Relaxed structures: In0.5625Al0.4375As/Al0.375Ga0.625As0.25Sb0.75 on InP0.75Sb0.25(001)

Each layer is strained to the substrate's lattice, and an alloy is one quasirandom cell.

Bulk In0.5625Al0.4375As, strained in its (001) plane (7 Al, 16 As and 9 In atoms), relaxed in r2SCAN+rVV10:
32
Lattice="8.5503 0 0 0 8.5503 0 0 0 11.46" pbc="T T T"
Al 4.311 4.307 0.763
In 8.514 4.309 0.77
In 4.312 8.513 0.774
In 8.512 8.509 0.778
As 2.237 4.389 2.124
As 6.312 4.276 2.24
As 2.138 8.443 2.267
As 6.41 0 2.382
In 2.153 2.19 3.608
Al 6.396 2.187 3.618
Al 2.154 6.364 3.597
Al 6.396 6.365 3.608
As -0.001 6.298 4.897
As 4.275 6.312 4.926
As 4.385 2.235 5.041
As 8.441 2.244 5.011
Al 4.307 4.309 6.389
Al 8.518 4.307 6.382
In 4.31 8.514 6.395
In 8.511 8.512 6.39
As 2.138 4.278 7.648
As 6.412 4.391 7.763
As 2.144 0.004 7.852
As 6.401 8.448 7.968
In 2.16 2.199 9.284
In 6.394 2.197 9.287
In 2.16 6.357 9.281
Al 6.397 6.364 9.284
As 4.389 6.299 10.744
As 8.444 6.399 10.655
As 0.003 2.142 10.773
As 4.277 2.244 10.86

Bulk Al0.375Ga0.625As0.25Sb0.75, strained in its (001) plane (6 Al, 4 As, 10 Ga and 12 Sb atoms), relaxed in r2SCAN+rVV10:
32
Lattice="8.5503 0 0 0 8.5503 0 0 0 11.9592" pbc="T T T"
Ga 4.274 4.376 0.631
Al 0.006 4.296 0.722
Al 4.27 8.439 0.658
Al 0.007 8.531 0.777
Sb 2.179 4.318 2.254
Sb 6.375 4.318 2.251
Sb 2.179 8.516 2.263
Sb 6.374 8.517 2.255
Ga 2.161 2.131 3.743
Ga 6.391 2.13 3.743
Ga 2.237 6.431 3.858
Ga 6.316 6.432 3.856
Sb 0.002 2.102 5.281
Sb 4.274 2.121 5.285
Sb 0.003 6.439 5.287
As 4.275 6.451 5.293
Ga 4.276 4.379 6.647
Ga 8.549 4.285 6.745
Ga 4.268 8.471 6.793
Al 0.003 8.523 6.923
Sb 2.171 4.299 8.214
Sb 6.378 4.303 8.217
As 2.176 8.512 8.224
As 6.372 8.506 8.211
Ga 2.17 2.038 9.61
Al 6.388 2.02 9.592
Ga 2.229 6.5 9.704
Al 6.302 6.515 9.704
Sb 0.006 2.104 11.146
Sb 0.001 6.446 11.143
As 4.27 6.441 11.15
Sb 4.276 2.117 11.17

A superlattice of the two layers (20 Al, 29 As, 15 Ga, 13 In and 19 Sb atoms), relaxed in r2SCAN:
96
Lattice="8.5503 0 0 0 8.5503 0 0 0 35.1426" pbc="T T T"
Al 4.295 4.388 0.741
In 8.526 4.278 0.79
In 4.297 8.452 0.759
In 8.524 8.541 0.833
As 2.245 4.391 2.143
As 6.3 4.293 2.227
As 2.154 8.451 2.304
As 6.39 8.548 2.387
In 2.177 2.196 3.635
Al 6.377 2.194 3.612
Al 2.151 6.366 3.616
Al 6.399 6.37 3.618
As 4.278 6.311 4.936
As 8.547 6.299 4.91
As 8.435 2.249 4.998
As 4.397 2.238 5.069
Al 4.31 4.314 6.402
Al 8.515 4.305 6.383
In 4.313 8.51 6.41
In 8.508 8.52 6.395
As 2.136 4.278 7.649
As 6.415 4.393 7.768
As 2.141 0.009 7.862
As 6.403 8.45 7.983
In 2.161 2.208 9.293
In 6.396 2.206 9.296
In 2.158 6.354 9.285
Al 6.4 6.359 9.288
As 4.392 6.287 10.746
As 8.443 6.386 10.66
As 0.003 2.155 10.783
As 4.278 2.256 10.869
Al 4.313 4.31 12.249
In 4.314 8.511 12.214
In 8.507 8.506 12.219
In 8.511 4.312 12.259
As 2.238 4.396 13.613
As 6.311 4.278 13.744
As 2.137 8.437 13.69
As 6.409 0.002 13.821
In 2.151 2.165 15.045
Al 6.397 2.162 15.09
Al 2.157 6.392 15.058
Al 6.393 6.394 15.076
As 0.001 6.388 16.369
As 4.274 6.404 16.413
As 4.366 2.15 16.493
As 8.456 2.159 16.488
Al 4.292 8.535 17.735
Al 8.533 8.51 17.726
Ga 4.292 4.297 17.807
Al 8.533 4.315 17.783
Sb 2.146 4.295 19.331
Sb 2.143 8.533 19.263
Sb 6.407 8.513 19.302
Sb 6.404 4.313 19.371
Ga 2.125 2.109 20.801
Ga 6.423 2.109 20.812
Ga 2.231 6.445 20.878
Ga 6.318 6.445 20.924
Sb 4.27 2.112 22.313
Sb 0.011 6.45 22.34
As 4.263 6.461 22.335
Sb 0.004 2.092 22.37
Ga 4.272 4.377 23.684
Ga 0 4.292 23.797
Ga 4.263 8.477 23.839
Al 0.004 8.516 23.988
Sb 2.17 4.298 25.265
Sb 6.376 4.304 25.264
As 2.176 8.51 25.272
As 6.369 8.504 25.258
Al 6.391 2.014 26.639
Ga 2.167 2.03 26.655
Ga 2.228 6.503 26.75
Al 6.306 6.52 26.75
Sb 0.008 2.084 28.2
Sb 4.274 2.109 28.204
As 4.271 6.449 28.183
Sb 0.002 6.463 28.199
Ga 4.271 4.379 29.596
Al 0.011 4.291 29.7
Al 4.267 8.438 29.66
Al 0.012 8.53 29.831
Sb 2.188 4.315 31.219
Sb 6.37 4.306 31.198
Sb 2.209 8.506 31.309
Sb 6.347 8.515 31.283
Ga 2.203 2.16 32.743
Ga 6.357 2.159 32.735
Ga 6.287 6.384 32.831
Ga 2.268 6.382 32.876
Sb 0.002 2.13 34.193
Sb 8.533 6.415 34.215
Sb 4.281 2.224 34.344
As 4.299 6.315 34.327
